Relaxed structures: Pnnm CaBr2(010) on I41/a SrAu2O4(112)

2 cells of CaBr2(010) on 1 of SrAu2O4(112), with [100] along [11-1]; the film is strained by +1.8% and +0.8% in the plane and −1.5% along its normal. The learned potential PET-MAD placed the film on the substrate, for up to three pairs of terminations. DFT then relaxed up to 6 Å on each side of the interface, with the rest of the substrate held and the rest of the film rigid, and the same atoms of each slab alone.

The interface (24 Au, 24 Br, 12 Ca, 48 O and 12 Sr atoms), relaxed in r2SCAN+rVV10:
120
Lattice="6.7145 0 0 0 8.7336 0 0 0 53.76" pbc="T T F"
O 3.777 4.119 7.237
Au 2.612 5.666 7.547
O 4.522 0.526 7.859
O 6.043 6.73 8.085
Sr 2.648 2.082 8.661
Sr 5.796 4.288 8.725
Au 1.005 7.515 8.772
Au 4.366 7.584 8.781
O 1.689 4.522 8.864
O 0.126 1.968 9.022
O 2.679 8.35 9.531
O 4.193 5.892 9.966
O 4.532 2.78 10.348
Au 5.749 1.173 10.442
Au 2.314 5.421 10.553
O 0.119 8.263 10.562
O 0.448 4.975 11.1
O 2.073 2.492 11.374
O 4.679 0.346 11.987
Sr 2.096 0.029 12.06
Au 0.389 3.276 12.139
Au 3.75 3.277 12.118
Sr 5.44 6.606 12.068
O 2.838 6.275 12.273
O 5.427 4.071 12.893
O 0.318 1.599 13.235
O 0.702 7.134 13.684
Au 5.168 1.092 13.784
Au 1.81 5.459 13.784
O 2.918 3.783 13.883
O 3.303 0.584 14.332
O 4.908 6.846 14.674
O 0.793 4.662 15.323
Sr 1.552 2.183 15.442
Sr 4.909 4.367 15.442
Au 3.23 7.642 15.442
Au 6.588 7.642 15.442
O 5.667 1.888 15.562
O 1.553 8.438 16.21
O 3.158 5.966 16.552
O 3.542 2.767 17.001
Au 4.65 1.092 17.101
Au 1.293 5.459 17.101
O 5.758 8.15 17.2
O 6.143 4.951 17.649
O 1.033 2.479 17.991
O 3.633 0.295 18.64
Sr 1.034 0 18.759
Au 2.713 3.275 18.759
Au 6.07 3.275 18.759
Sr 4.392 6.55 18.759
O 1.793 6.255 18.879
O 4.393 4.071 19.527
O 5.998 1.599 19.869
O 6.382 7.134 20.318
Au 4.133 1.092 20.418
Au 0.776 5.459 20.418
O 1.884 3.783 20.517
O 2.268 0.584 20.966
O 3.873 6.846 21.309
O 6.491 4.676 21.98
Au 2.188 7.646 22.049
Au 5.544 7.645 22.042
Sr 0.536 2.223 22.065
Sr 3.906 4.358 22.056
O 4.61 1.857 22.229
O 0.507 8.469 22.769
O 2.091 5.953 23.116
O 2.566 2.742 23.684
Au 3.639 1.045 23.797
Au 0.245 5.517 23.769
O 4.689 8.094 23.78
O 5.121 4.966 24.275
O 0.116 2.536 24.628
Sr 6.626 0.071 25.222
Sr 3.263 6.378 25.206
O 2.607 0.182 25.33
Au 5.156 3.304 25.415
Au 1.812 3.235 25.453
O 0.646 6.359 25.561
O 3.489 4.035 26.163
O 5.136 1.726 26.589
O 4.915 7.61 26.621
Au 3.36 8.716 27.208
Ca 6.371 6.313 27.593
Br 1.091 3.819 27.741
Br 1.048 0.291 28.095
Ca 5.51 2.304 28.607
Br 4.314 4.715 29.446
Br 4.265 8.525 29.528
Br 0.79 6.489 30.547
Br 0.608 2.268 30.961
Ca 2.378 4.422 31.702
Ca 2.204 8.727 31.739
Br 3.807 2.22 32.915
Br 3.807 6.587 32.915
Br 0.448 0.036 33.949
Br 0.448 4.402 33.949
Ca 5.667 2.221 35.129
Ca 5.667 6.588 35.129
Br 4.169 0.04 36.306
Br 4.169 4.407 36.306
Br 0.81 2.225 37.349
Br 0.81 6.592 37.349
Ca 2.311 0.039 38.526
Ca 2.311 4.406 38.526
Br 3.807 2.22 39.706
Br 3.807 6.587 39.706
Br 0.448 0.036 40.74
Br 0.448 4.402 40.74
Ca 5.664 2.22 41.912
Ca 5.664 6.586 41.912
Br 4.058 0.036 42.938
Br 4.058 4.403 42.938
Br 0.6 2.215 44.272
Br 0.6 6.582 44.272
Ca 2.356 0.032 45.219
Ca 2.356 4.399 45.219
Br 3.566 2.214 46.518
Br 3.566 6.581 46.518

The strained slab of Pnnm CaBr2(010) alone (24 Br and 12 Ca atoms), relaxed in r2SCAN+rVV10:
36
Lattice="6.7145 0 0 0 8.7336 0 0 0 33.6" pbc="T T F"
Br 0.043 4.388 7.052
Br 0.261 0.018 7.22
Ca 5.707 2.197 8.47
Ca 5.702 6.578 8.47
Br 3.929 0.022 9.383
Br 3.949 4.388 9.424
Br 0.696 2.218 10.745
Br 0.699 6.569 10.742
Ca 2.294 0.025 11.765
Ca 2.3 4.392 11.781
Br 3.799 2.211 12.945
Br 3.799 6.578 12.945
Br 0.44 0.026 13.978
Br 0.44 4.393 13.978
Ca 5.659 2.212 15.158
Ca 5.659 6.578 15.158
Br 4.161 0.03 16.336
Br 4.161 4.397 16.336
Br 0.802 2.215 17.378
Br 0.802 6.582 17.378
Ca 2.303 0.03 18.556
Ca 2.303 4.397 18.556
Br 3.799 2.211 19.736
Br 3.799 6.578 19.736
Br 0.44 0.026 20.769
Br 0.44 4.393 20.769
Ca 5.656 2.21 21.942
Ca 5.656 6.577 21.942
Br 4.05 0.027 22.968
Br 4.05 4.394 22.968
Br 0.592 2.205 24.302
Br 0.592 6.572 24.302
Ca 2.348 0.022 25.249
Ca 2.348 4.389 25.249
Br 3.558 2.204 26.548
Br 3.558 6.571 26.548
